Relaxed structures from a DFT study of the (32-54) twin boundary in WC-type MoP

They can include metastable forms and reference structures, such as a clean host or a free molecule. Learned potentials proposed many of the starting structures, and made any amorphous part.

One form of the boundary (48 Mo and 48 P atoms), relaxed in r2SCAN:
96
Lattice="7.2103 0 0 -2.8073 8.0001 0 0 0 24.5728" pbc="T T T"
P 1.899 0.023 0.134
Mo -0.188 5.703 0.464
P 1.965 4.528 0.641
Mo 2.657 2.212 0.959
P 4.807 1.044 1.141
Mo 2.722 6.713 1.452
P 4.881 5.549 1.627
Mo 5.567 3.229 1.968
P 0.507 2.081 2.139
Mo -1.585 7.76 2.462
P 0.565 6.578 2.606
Mo 1.273 4.243 2.991
P 3.408 3.075 3.158
Mo 4.13 0.755 3.459
P 3.461 7.628 3.581
Mo 4.102 5.252 3.915
P -0.904 4.099 4.205
Mo -0.237 1.808 4.498
P 1.971 0.676 4.632
Mo -0.108 6.349 4.861
P 1.894 5.101 5.31
Mo 2.693 2.827 5.441
P 4.889 1.901 5.784
Mo 2.637 7.364 5.776
P 4.894 6.327 5.907
P 0.885 1.589 6.828
Mo 3.073 0.447 6.914
Mo 0.381 3.879 7.145
P 5.457 4.956 7.442
P 5.315 0.517 7.918
Mo -2.526 7.523 7.959
Mo 4.601 2.85 8.184
P 2.505 4.08 8.292
Mo 1.815 6.377 8.775
P -0.344 7.521 8.974
Mo 1.748 1.875 9.25
P -0.411 3.057 9.358
Mo -1.123 5.364 9.763
P 3.901 6.516 9.972
Mo 6.03 0.875 10.263
P 3.88 2.014 10.411
Mo 3.178 4.323 10.753
P 1.047 5.484 10.917
Mo 0.352 7.824 11.266
P 0.996 1.001 11.409
Mo 0.272 3.327 11.75
P 5.334 4.483 11.927
Mo 4.645 6.812 12.261
P 2.504 7.977 12.421
Mo 4.591 2.297 12.75
P 2.438 3.472 12.927
Mo 1.746 5.788 13.246
P -0.404 6.956 13.427
Mo 1.681 1.287 13.738
P -0.478 2.451 13.914
Mo -1.164 4.771 14.255
P 3.896 5.919 14.426
Mo 5.988 0.24 14.749
P 3.838 1.422 14.892
Mo 3.13 3.757 15.278
P 0.995 4.925 15.444
Mo 0.273 7.245 15.746
P 0.942 0.372 15.868
Mo 0.301 2.748 16.201
P 5.307 3.901 16.491
Mo 4.639 6.193 16.785
P 2.432 7.325 16.918
Mo 4.511 1.652 17.148
P 2.509 2.899 17.597
Mo 1.71 5.173 17.727
Mo 1.766 0.636 18.063
P -0.486 6.099 18.071
P -0.491 1.673 18.194
P 3.518 6.411 19.114
Mo 1.33 7.553 19.201
Mo 4.022 4.121 19.432
P -1.054 3.044 19.729
Mo 6.929 0.477 20.245
P -0.912 7.483 20.204
Mo -0.198 5.15 20.471
P 1.898 3.92 20.578
Mo 2.588 1.623 21.061
P 4.747 0.479 21.26
Mo 2.655 6.125 21.536
P 4.814 4.944 21.644
Mo 5.526 2.636 22.049
P 0.502 1.484 22.258
Mo -1.627 7.125 22.549
P 0.523 5.986 22.697
Mo 1.225 3.677 23.039
P 3.356 2.516 23.203
Mo 4.051 0.176 23.553
P 3.407 6.999 23.695
Mo 4.131 4.674 24.036
P -0.931 3.517 24.213
Mo -0.242 1.188 24.548

One form of the boundary (98 Mo and 98 P atoms), relaxed in r2SCAN:
196
Lattice="7.2103 0 0 1.5956 16.0003 0 0 0 25.1596" pbc="T T T"
Mo 1.963 7.47 0.019
Mo 6.372 15.482 0.007
P 4.123 6.311 0.131
P 8.516 14.303 0.217
Mo 4.833 3.985 0.449
P 6.988 2.798 0.65
Mo 2.002 11.991 0.583
P 4.145 10.84 0.763
Mo 0.482 0.478 0.998
Mo 4.849 8.503 1.023
P 7.011 7.331 1.161
P 4.238 15.312 1.208
Mo 0.533 4.996 1.435
P 2.698 3.831 1.604
Mo 4.936 13.004 1.61
P 7.064 11.824 1.777
Mo 3.385 1.514 1.978
Mo 7.772 9.51 2.068
P 5.526 0.343 2.151
P 2.706 8.357 2.167
Mo 3.444 6.039 2.45
P 5.597 4.852 2.59
Mo 7.798 14.011 2.578
P 2.762 12.863 2.795
Mo 6.286 2.514 2.988
P 1.239 1.365 3.131
Mo 3.428 10.519 3.087
P 5.604 9.393 3.208
P 1.276 5.904 3.547
Mo 6.345 7.042 3.459
Mo 3.561 15.06 3.583
P 5.676 13.844 3.84
Mo 1.91 3.544 3.884
Mo 6.319 11.538 4.108
P 4.114 2.4 4.199
P 1.28 10.356 4.323
Mo 4.841 0.155 4.498
Mo 1.974 8.071 4.489
P 4.183 6.964 4.605
P 8.6 14.95 4.616
Mo 4.912 4.636 4.838
Mo 1.994 12.546 5.119
P 6.916 3.403 5.286
P 4.145 11.454 5.316
Mo 0.5 1.158 5.38
Mo 4.905 9.11 5.456
P 2.683 0.302 5.711
Mo 7.667 5.639 5.737
P 7.11 8.158 5.753
P 2.703 4.605 5.855
Mo 2.59 14.69 6.703
P 7.57 15.85 6.727
Mo 5.288 6.704 6.847
P 3.089 7.828 6.774
Mo 5.414 2.139 7.063
Mo 2.565 10.142 7.067
P 7.648 11.352 7.053
P 3.295 3.221 7.368
Mo 6.97 13.63 7.557
P 4.806 14.638 7.692
Mo 2.514 5.767 7.905
P 7.532 6.777 7.859
Mo 2.458 1.091 8.045
Mo 6.881 9.159 8.038
P 4.743 10.286 8.123
P 0.363 2.318 8.171
Mo 4.025 12.551 8.587
Mo 6.867 4.609 8.675
P 1.858 13.751 8.757
P 4.707 5.743 8.893
Mo 6.801 0.108 9.081
Mo 3.978 8.096 9.149
P 4.64 1.276 9.238
P 1.83 9.286 9.22
Mo 8.329 11.567 9.521
Mo 3.932 3.594 9.674
P 6.165 12.743 9.677
P 1.737 4.731 9.896
Mo 5.476 15.074 10.041
P 1.735 0.223 10.244
Mo 1.074 7.112 10.162
P 6.135 8.243 10.273
Mo 1.023 2.533 10.62
Mo 5.422 10.551 10.553
P 3.264 11.725 10.699
P 6.111 3.706 10.825
Mo 2.575 14.057 11.072
Mo 5.413 6.051 11.169
P 7.636 15.237 11.231
P 3.25 7.207 11.302
Mo 5.327 1.55 11.623
Mo 2.524 9.545 11.576
P 7.574 10.713 11.692
P 3.176 2.706 11.827
Mo 6.88 13.043 12.032
Mo 2.494 5.037 12.178
P 4.741 14.206 12.218
P 7.562 6.201 12.326
Mo 2.434 0.518 12.587
Mo 6.842 8.53 12.599
P 4.683 9.689 12.711
P 0.29 1.697 12.797
Mo 3.973 12.015 13.029
Mo 6.804 4.009 13.163
P 1.818 13.202 13.23
P 4.661 5.16 13.343
Mo 3.957 7.497 13.603
Mo 8.324 15.522 13.578
P 1.795 8.669 13.741
P 4.568 0.688 13.788
Mo 8.273 11.004 14.015
Mo 3.87 2.996 14.19
P 6.108 12.169 14.184
P 1.742 4.177 14.357
Mo 1.034 6.49 14.648
Mo 5.421 14.486 14.558
P 6.1 7.643 14.747
P 3.28 15.657 14.731
Mo 5.362 9.962 15.03
Mo 1.008 1.99 15.158
P 3.209 11.148 15.17
P 6.044 3.137 15.375
Mo 2.52 13.487 15.568
Mo 5.378 5.481 15.667
P 7.567 14.635 15.711
P 3.202 6.607 15.788
Mo 2.461 8.958 16.039
P 7.53 10.096 16.127
Mo 5.245 0.941 16.163
P 3.13 2.156 16.42
Mo 6.895 12.457 16.464
Mo 2.487 4.462 16.687
P 4.692 13.6 16.779
P 7.526 5.644 16.903
Mo 6.832 7.929 17.069
Mo 3.964 15.845 17.078
P 0.206 1.05 17.196
P 4.623 9.036 17.185
Mo 3.894 11.364 17.418
Mo 6.812 3.454 17.698
P 4.661 4.546 17.896
P 1.89 12.597 17.866
Mo 3.901 6.891 18.036
Mo 8.306 14.842 17.96
P 1.696 7.842 18.333
Mo 1.138 10.362 18.317
P 6.123 15.698 18.291
P 6.103 11.395 18.435
P 1.235 0.151 19.307
Mo 6.215 1.31 19.283
P 5.717 8.172 19.354
Mo 3.518 9.296 19.427
P 1.158 4.649 19.633
Mo 6.24 5.858 19.647
Mo 3.392 13.862 19.643
P 5.511 12.779 19.948
Mo 1.836 2.37 20.137
P 4 1.362 20.272
P 1.274 9.223 20.439
Mo 6.292 10.234 20.485
Mo 1.925 6.841 20.618
Mo 6.348 14.909 20.624
P 4.063 5.714 20.703
P 8.443 13.682 20.75
Mo 4.781 3.449 21.166
P 6.948 2.249 21.336
Mo 1.939 11.392 21.255
P 4.099 10.258 21.473
Mo 4.828 7.904 21.729
Mo 2.005 15.893 21.661
P 6.976 6.714 21.8
P 4.166 14.724 21.818
Mo 0.477 4.433 22.101
P 2.64 3.258 22.257
Mo 4.874 12.407 22.254
P 7.069 11.269 22.476
Mo 3.33 0.926 22.621
Mo 7.732 8.889 22.742
P 7.071 15.777 22.824
P 2.671 7.757 22.853
Mo 3.384 5.45 23.133
Mo 7.783 13.468 23.2
P 5.542 4.275 23.279
P 2.695 12.295 23.404
Mo 6.231 1.943 23.652
Mo 3.393 9.949 23.749
P 1.17 0.763 23.811
P 5.555 8.793 23.882
Mo 6.282 6.455 24.156
Mo 3.479 14.45 24.203
P 1.232 5.288 24.272
P 5.63 13.294 24.407
Mo 1.926 2.958 24.612
P 4.065 1.794 24.798
Mo 6.312 10.963 24.758
P 1.244 9.799 24.905

One form of the boundary (96 Mo and 96 P atoms), relaxed in r2SCAN:
192
Lattice="11.6132 8.0001 0 -2.8073 8.0001 0 0 0 24.5776" pbc="T T T"
P 4.062 4.004 0.107
P 8.477 12.034 0.07
Mo 2.002 9.684 0.423
Mo 9.2 9.707 0.389
P 4.166 8.51 0.583
P 11.352 8.525 0.572
Mo 4.845 6.193 0.919
Mo 9.245 14.21 0.904
P -0.226 5.032 1.091
P 7 5.042 1.128
Mo 0.505 2.702 1.403
Mo 4.913 10.702 1.409
P -0.145 9.531 1.581
P 7.071 9.538 1.569
Mo 0.537 7.212 1.923
Mo 7.757 7.221 1.919
P 2.692 6.056 2.098
P 7.097 14.078 2.085
Mo 3.405 3.737 2.435
Mo 7.808 11.756 2.403
P 9.956 10.577 2.535
P 2.76 10.562 2.55
Mo 3.455 8.237 2.927
Mo 10.666 8.241 2.929
P -1.622 7.065 3.115
P 5.596 7.055 3.11
Mo -0.894 4.749 3.407
Mo 6.313 4.725 3.428
P 1.242 3.622 3.542
P 5.656 11.62 3.535
Mo -0.934 9.239 3.899
Mo 6.3 9.24 3.861
P 1.276 8.065 4.128
P 8.499 8.088 4.15
Mo 1.957 5.788 4.475
Mo 6.363 13.805 4.452
P 4.157 4.619 4.63
P 8.57 12.683 4.574
Mo 2.014 10.28 4.828
Mo 9.28 10.35 4.792
P -0.344 1.107 5.239
P 4.135 9.091 5.197
Mo -2.322 6.837 5.408
Mo 4.89 6.798 5.389
Mo 0.404 3.385 5.73
P 7.072 5.855 5.729
Mo 4.85 11.355 5.732
P -0.1 5.943 5.801
P 7.092 10.326 5.855
P 2.498 2.092 5.982
P 3.113 5.57 6.791
P 7.474 13.595 6.775
Mo 9.668 12.448 6.851
Mo 5.271 4.379 6.952
Mo 2.621 7.923 7.112
Mo 9.801 7.891 7.096
P 1.742 10.107 7.274
P 7.664 8.963 7.391
Mo 2.534 3.465 7.873
P 0.296 4.518 7.87
Mo 6.886 11.523 7.906
P 4.714 12.513 7.899
Mo 6.816 6.861 8.147
Mo -0.419 6.814 8.152
P -2.457 8.098 8.176
P 4.718 8.074 8.222
Mo -0.387 2.377 8.727
Mo 3.952 10.369 8.725
P 9.074 11.525 8.922
P 4.646 3.662 9.103
Mo 3.928 5.94 9.244
P 1.73 7.081 9.245
Mo 8.359 13.875 9.192
P 9.02 7.06 9.307
Mo 1.129 9.395 9.689
Mo 8.297 9.366 9.71
P 1.739 2.485 9.896
P 6.115 10.518 9.927
Mo 1.062 4.859 10.195
Mo 5.437 12.885 10.231
P -1.103 5.999 10.326
P 6.105 6.049 10.38
Mo -1.804 8.313 10.669
Mo 5.378 8.335 10.701
P 3.232 9.513 10.89
P 10.481 9.484 10.86
Mo 9.783 11.828 11.211
Mo 5.38 3.887 11.3
P 3.189 5.015 11.387
P 7.623 13.011 11.359
Mo 2.479 7.327 11.684
Mo 9.696 7.333 11.695
P 0.348 8.483 11.864
P 7.544 8.498 11.876
Mo 2.468 2.808 12.205
Mo 6.872 10.825 12.22
P 0.328 3.966 12.358
P 4.744 11.996 12.396
Mo -0.394 6.294 12.678
Mo 6.804 6.316 12.712
P -2.547 7.475 12.861
P 4.639 7.491 12.871
Mo -0.439 1.79 13.193
Mo 3.961 9.807 13.208
P 1.806 10.958 13.417
P 9.032 10.968 13.38
Mo 3.893 5.299 13.698
Mo 8.301 13.298 13.692
P 1.735 6.462 13.858
P 8.951 6.47 13.87
Mo 1.049 8.779 14.208
Mo 8.269 8.788 14.212
P 1.709 1.923 14.373
P 6.114 9.944 14.387
Mo 0.998 4.244 14.692
Mo 5.401 12.263 14.724
P -1.15 5.423 14.824
P 6.046 5.438 14.839
Mo -1.86 7.76 15.217
Mo 5.351 7.764 15.216
P 3.21 8.945 15.399
P 10.428 8.936 15.403
Mo 2.493 11.275 15.717
Mo 9.699 11.252 15.696
P 3.15 4.38 15.823
P 7.564 12.379 15.83
Mo 2.506 6.76 16.15
Mo 9.74 6.762 16.188
P 0.307 7.912 16.439
P 7.53 7.935 16.416
Mo 2.442 2.195 16.74
Mo 6.849 10.212 16.764
P 0.236 3.318 16.863
P 4.649 11.381 16.919
Mo -0.474 5.65 17.081
Mo 6.792 5.72 17.117
P 4.671 6.91 17.486
P 9.15 14.893 17.527
Mo 3.916 9.202 17.678
Mo 11.128 9.163 17.697
Mo 3.955 4.645 18.021
P 1.733 10.145 18.018
Mo 8.402 12.615 18.019
P 1.714 5.674 18.144
P 8.906 10.057 18.09
P 6.308 13.908 18.271
P 1.332 2.405 19.064
Mo -0.862 3.553 19.14
P 5.693 10.431 19.08
Mo 3.535 11.622 19.241
Mo -0.995 8.11 19.385
Mo 6.185 8.077 19.4
P 7.064 5.893 19.563
P 1.141 7.038 19.679
P 4.092 3.488 20.187
Mo 1.92 4.477 20.195
P 8.51 11.482 20.159
Mo 6.272 12.536 20.162
Mo 1.99 9.139 20.436
Mo 9.225 9.187 20.441
P 4.088 7.927 20.511
P 11.263 7.902 20.465
Mo 4.854 5.631 21.014
Mo 9.193 13.623 21.015
P -0.268 4.475 21.211
P 4.16 12.338 21.391
Mo 0.447 2.125 21.481
P 7.076 8.92 21.533
Mo 4.878 10.06 21.532
P -0.214 8.941 21.595
Mo 0.509 6.634 21.999
Mo 7.677 6.605 21.977
P 2.691 5.483 22.216
P 7.067 13.515 22.185
Mo 3.369 3.115 22.52
Mo 7.744 11.141 22.484
P 9.909 10.001 22.615
P 2.701 9.951 22.669
Mo 3.428 7.666 22.99
Mo 10.61 7.687 22.958
P -1.675 6.516 23.149
P 5.573 6.487 23.179
Mo -0.977 4.173 23.5
P 1.183 2.989 23.648
Mo 3.426 12.113 23.589
P 5.617 10.985 23.676
Mo -0.89 8.668 23.984
Mo 6.326 8.674 23.973
P 1.262 7.502 24.165
P 8.458 7.518 24.153
Mo 1.934 5.175 24.508
Mo 6.338 13.192 24.494

One form of the boundary (46 Mo and 46 P atoms), relaxed in r2SCAN:
92
Lattice="7.2103 0 0 -2.8073 8.0001 0 0 0 23.6685" pbc="T T T"
P 3.417 5.109 0.107
Mo 4.1 2.78 0.483
P 6.235 1.611 0.641
Mo 4.162 7.309 0.936
P -0.914 6.124 1.047
Mo -0.241 3.788 1.453
P 1.937 2.641 1.66
Mo 2.609 0.301 1.949
P 2.003 7.217 2.045
Mo 2.731 4.851 2.434
P 4.836 3.625 2.7
Mo 5.507 1.351 2.989
P 0.472 0.154 3.189
P 0.566 4.751 3.448
Mo -1.603 5.908 3.366
Mo 1.177 2.34 3.965
P 3.333 1.286 4.192
Mo 1.264 6.947 4.255
P 3.444 6.032 4.525
Mo 1.765 4.446 5.501
P -0.467 5.583 5.54
P 6.81 1.07 5.82
Mo -1.073 7.885 5.832
Mo -1.071 3.337 6.288
P 3.983 4.367 6.459
Mo 3.265 6.877 6.777
P 3.942 0.005 6.861
Mo 3.203 2.261 7.311
P 1.022 3.458 7.514
Mo 0.364 5.817 7.834
P -1.79 6.982 7.954
Mo 0.301 1.275 8.262
P 5.341 2.443 8.406
Mo 4.67 4.786 8.777
P 2.53 5.932 8.969
Mo 4.611 0.247 9.277
P 2.457 1.427 9.435
Mo 1.763 3.762 9.807
P -0.383 4.936 9.977
Mo -1.085 7.259 10.299
P 6.769 0.4 10.431
Mo 6.064 2.732 10.749
P 3.929 3.913 10.95
Mo 3.223 6.223 11.299
P 1.082 7.396 11.454
Mo 3.16 1.721 11.762
P 0.986 2.891 11.941
Mo 0.303 5.221 12.317
P -1.832 6.389 12.476
Mo 0.241 0.691 12.77
P 5.317 1.876 12.882
Mo 4.644 4.213 13.287
P 2.466 5.36 13.494
Mo 1.794 7.699 13.783
P 2.4 0.783 13.879
Mo 1.672 3.149 14.268
P -0.434 4.375 14.534
Mo -1.104 6.649 14.823
P 3.931 7.846 15.024
Mo 6.006 2.092 15.2
P 3.837 3.249 15.282
Mo 3.226 5.66 15.799
P 1.07 6.715 16.026
Mo 3.139 1.053 16.089
P 0.959 1.968 16.36
Mo 2.638 3.554 17.335
P 4.87 2.417 17.374
Mo 5.476 0.116 17.666
P -2.407 6.931 17.654
Mo 5.474 4.663 18.123
P 0.42 3.633 18.293
Mo 1.138 1.123 18.611
P 0.461 7.995 18.696
Mo 1.199 5.739 19.146
P 3.381 4.542 19.348
Mo 4.039 2.183 19.668
P 6.193 1.018 19.788
Mo 4.102 6.725 20.097
P -0.938 5.557 20.24
Mo -0.267 3.214 20.612
P 1.873 2.069 20.803
Mo -0.208 7.753 21.111
P 1.946 6.573 21.269
Mo 2.64 4.238 21.641
P 4.786 3.064 21.812
Mo 5.488 0.742 22.134
P -2.366 7.601 22.265
Mo -1.661 5.268 22.584
P 0.474 4.087 22.784
Mo 1.179 1.777 23.134
P 3.321 0.605 23.288
Mo 1.243 6.279 23.596

One form of the boundary (48 Mo and 48 P atoms), relaxed in r2SCAN:
96
Lattice="7.2103 0 0 -2.8073 8.0001 0 0 0 24.539" pbc="T T T"
P 4.134 4.021 0.056
Mo 4.874 1.711 0.384
P 7.016 0.534 0.523
Mo 4.882 6.214 0.874
P -0.165 5.05 1.058
Mo 0.544 2.718 1.364
P 2.718 1.54 1.506
Mo 0.614 7.215 1.898
P 2.745 6.059 2.053
Mo 3.457 3.745 2.393
P 5.612 2.564 2.598
Mo 6.28 0.262 2.877
P -1.569 7.047 3.033
Mo -0.796 4.786 3.378
P 1.319 3.624 3.512
Mo 1.953 1.221 3.74
P 4.17 0.137 4.167
Mo 2.012 5.839 4.421
P 4.223 4.57 4.555
P -0.051 1.045 4.975
Mo 3.734 2.237 5.308
Mo -2.271 6.793 5.327
P -0.075 5.856 5.664
Mo 0.706 3.317 5.751
P 5.872 2.168 6.422
P 3.124 5.595 6.717
Mo 5.288 4.419 6.843
Mo 2.432 7.882 7.108
P 3.022 1.075 7.258
Mo 2.485 3.451 7.751
P 0.308 4.554 7.875
Mo -0.426 6.893 8.072
P 0.254 0.022 8.186
Mo -0.447 2.357 8.664
P 4.609 3.51 8.912
Mo 3.911 5.851 9.149
P 1.762 7.045 9.267
Mo 3.844 1.325 9.636
P 1.711 2.509 9.835
Mo 1.01 4.867 10.156
P -1.145 6.01 10.312
Mo 0.948 0.322 10.622
P 6.008 1.474 10.817
Mo 5.329 3.821 11.177
P 3.173 4.993 11.317
Mo 2.438 7.311 11.628
P 3.097 0.479 11.823
Mo 2.409 2.818 12.154
P 0.269 3.979 12.326
Mo -0.471 6.289 12.653
P -2.613 7.467 12.792
Mo -0.479 1.786 13.143
P 4.568 2.95 13.328
Mo 3.859 5.282 13.633
P 1.685 6.46 13.776
Mo 3.789 0.786 14.168
P 1.658 1.941 14.323
Mo 0.946 4.255 14.663
P -1.21 5.436 14.867
Mo -1.877 7.739 15.147
P 5.972 0.953 15.302
Mo 5.199 3.214 15.648
P 3.084 4.376 15.782
Mo 2.45 6.779 16.009
P 0.233 7.864 16.437
Mo 2.39 2.161 16.691
P 0.179 3.43 16.825
P 4.454 6.955 17.245
Mo 6.674 1.207 17.597
Mo 0.669 5.763 17.578
P 4.478 2.144 17.934
Mo 3.697 4.683 18.021
P -1.469 5.832 18.691
P 1.279 2.405 18.987
Mo -0.885 3.581 19.113
Mo 1.971 0.118 19.378
P 1.381 6.925 19.528
Mo 1.918 4.549 20.021
P 4.095 3.446 20.144
Mo 4.829 1.107 20.342
P 4.148 7.978 20.455
Mo 4.85 5.643 20.934
P -0.206 4.491 21.181
Mo 0.492 2.149 21.419
P 2.641 0.956 21.536
Mo 0.559 6.676 21.905
P 2.692 5.491 22.105
Mo 3.393 3.134 22.426
P 5.548 1.99 22.581
Mo 3.455 7.678 22.891
P -1.605 6.527 23.087
Mo -0.926 4.179 23.447
P 1.23 3.007 23.587
Mo 1.965 0.689 23.898
P 1.306 7.521 24.093
Mo 1.994 5.183 24.423

One form of the boundary (94 Mo and 94 P atoms), relaxed in r2SCAN:
188
Lattice="11.6132 8.0001 0 -2.8073 8.0001 0 0 0 24.13" pbc="T T T"
Mo 3.921 4.088 0.133
Mo 8.333 12.11 0.158
P 3.253 10.914 0.325
P 10.462 10.931 0.352
Mo 3.952 8.602 0.669
Mo 11.165 8.613 0.664
P -1.112 7.447 0.819
P 6.109 7.454 0.796
Mo 6.834 5.113 1.135
Mo -0.378 5.136 1.156
P 1.786 3.982 1.293
P 6.204 11.966 1.301
Mo -0.367 9.636 1.641
Mo 6.862 9.625 1.671
P 1.803 8.476 1.887
P 9.032 8.462 1.883
Mo 2.54 6.148 2.148
P 4.661 4.992 2.24
Mo 6.937 14.14 2.194
P 9.096 13.001 2.294
Mo 9.748 10.648 2.696
Mo 2.544 10.681 2.661
P 0.278 1.505 2.867
P 4.694 9.469 2.914
Mo 5.375 7.122 3.097
Mo -1.811 7.193 3.173
P 0.379 6.111 3.284
P 7.526 6.071 3.261
Mo 0.997 3.707 3.576
Mo 5.434 11.683 3.556
P 3.183 2.492 3.779
P 7.486 10.385 3.958
Mo 8.263 8.138 4.176
Mo 1.122 8.245 4.218
Mo 3.872 4.752 4.488
Mo 8.263 12.645 4.508
P 7.677 15.066 4.584
P 3.252 11.671 4.839
P -1.188 3.57 4.914
P 3.556 7.352 4.89
Mo -0.345 1.3 5.191
Mo 5.661 8.876 5.163
P -0.991 8.301 5.343
Mo -0.447 5.889 5.548
Mo 6.661 6.039 5.543
P 1.565 4.57 5.687
P 5.865 12.625 5.675
Mo 3.263 9.635 6.116
P 4.107 3.111 6.394
P 8.523 11.224 6.48
P 8.575 6.932 6.667
P 1.378 6.805 6.84
Mo 3.438 5.596 6.888
Mo 7.77 13.602 6.886
P 1.066 2.162 7.17
Mo 7.657 9.064 7.215
P 5.47 10.226 7.243
Mo 0.465 9.038 7.277
P -1.55 5.642 7.822
P 5.681 5.693 7.83
Mo 0.635 4.56 7.89
Mo 5.018 12.577 7.866
Mo -2.338 7.995 8.186
Mo 4.9 8.007 8.207
P 9.976 9.18 8.274
P 2.714 9.119 8.374
Mo 4.849 3.473 8.711
Mo 9.243 11.509 8.767
P 2.715 4.61 9.002
P 7.086 12.651 8.99
Mo 9.175 7.001 9.197
Mo 1.952 6.959 9.252
P -0.226 8.13 9.399
P 7.021 8.159 9.37
Mo 1.91 2.42 9.727
Mo 6.321 10.44 9.724
P -0.229 3.588 9.9
P 4.168 11.605 9.892
Mo -0.918 5.931 10.213
Mo 6.312 5.953 10.207
P 4.161 7.107 10.38
P 8.544 15.116 10.356
Mo 3.449 9.427 10.695
Mo 10.653 9.422 10.696
P 1.268 10.579 10.882
P 8.477 10.565 10.899
Mo 3.391 4.937 11.256
Mo 7.799 12.937 11.251
P 1.225 6.084 11.419
P 8.457 6.108 11.373
Mo 0.526 8.401 11.738
Mo 7.745 8.398 11.735
P 1.195 1.569 11.903
P 5.605 9.577 11.886
Mo 0.472 3.89 12.223
Mo 4.885 11.913 12.198
P -1.656 5.069 12.417
P 5.553 5.087 12.39
Mo -2.359 7.387 12.729
Mo 4.854 7.399 12.734
P 2.697 8.547 12.861
P 9.918 8.553 12.884
Mo 1.972 10.887 13.2
Mo 9.184 10.864 13.221
P 2.602 4.034 13.366
P 7.019 12.018 13.358
Mo 1.944 6.375 13.736
Mo 9.173 6.364 13.706
P -0.227 7.539 13.948
P 7.003 7.525 13.952
Mo 6.266 9.852 14.214
Mo 1.869 1.86 14.259
P 4.145 11.008 14.305
P -0.29 2.999 14.359
Mo 6.262 5.32 14.726
Mo -0.942 5.352 14.761
P 8.528 14.495 14.932
P 4.111 6.531 14.979
Mo 10.616 8.807 15.238
Mo 3.431 8.878 15.162
P 1.28 9.929 15.326
P 8.427 9.889 15.349
Mo 3.372 4.317 15.621
Mo 7.808 12.293 15.642
P 5.623 13.509 15.844
P 1.32 5.616 16.023
Mo 0.543 7.862 16.241
Mo 7.684 7.755 16.283
P 1.128 0.935 16.649
Mo 0.543 3.356 16.573
Mo 4.934 11.248 16.553
P 5.554 4.329 16.904
P 5.25 8.648 16.955
P 9.994 12.431 16.979
Mo 3.145 7.125 17.228
Mo 9.151 14.7 17.256
P 9.797 7.699 17.408
Mo 2.145 9.961 17.608
Mo 9.253 10.112 17.613
P 2.941 3.375 17.74
P 7.241 11.43 17.752
Mo 5.543 6.365 18.181
P 0.283 4.776 18.545
P 4.699 12.889 18.459
P 0.231 9.069 18.732
P 7.428 9.195 18.905
Mo 1.036 2.398 18.951
Mo 5.368 10.405 18.953
P 7.74 13.838 19.235
P 3.336 5.775 19.308
Mo 1.149 6.937 19.28
Mo 8.341 6.962 19.342
Mo 3.788 3.423 19.931
P 3.125 10.307 19.895
P 10.356 10.359 19.887
Mo 8.171 11.44 19.955
P -1.17 6.82 20.339
Mo 3.906 7.993 20.272
Mo 11.143 8.005 20.251
P 6.092 6.881 20.439
Mo -0.437 4.491 20.832
Mo 3.957 12.528 20.776
P 1.72 3.349 21.055
P 6.091 11.39 21.067
Mo -0.37 8.999 21.262
Mo 6.854 9.041 21.317
P 1.785 7.841 21.435
P 9.031 7.87 21.464
Mo 2.485 5.56 21.789
Mo 6.896 13.581 21.792
P 4.638 4.396 21.957
P 9.035 12.412 21.965
Mo 2.494 10.047 22.272
Mo 9.724 10.069 22.278
P 0.262 0.884 22.421
P 4.644 8.894 22.445
Mo -1.847 6.579 22.761
Mo 5.357 6.573 22.76
P 7.538 5.421 22.947
P 0.329 5.435 22.964
Mo 1.007 3.063 23.316
Mo 5.415 11.063 23.321
P 0.348 9.892 23.438
P 7.581 9.916 23.484
Mo 1.061 7.602 23.8
Mo 8.28 7.599 23.803
P 3.201 6.423 23.951
P 7.611 14.431 23.968
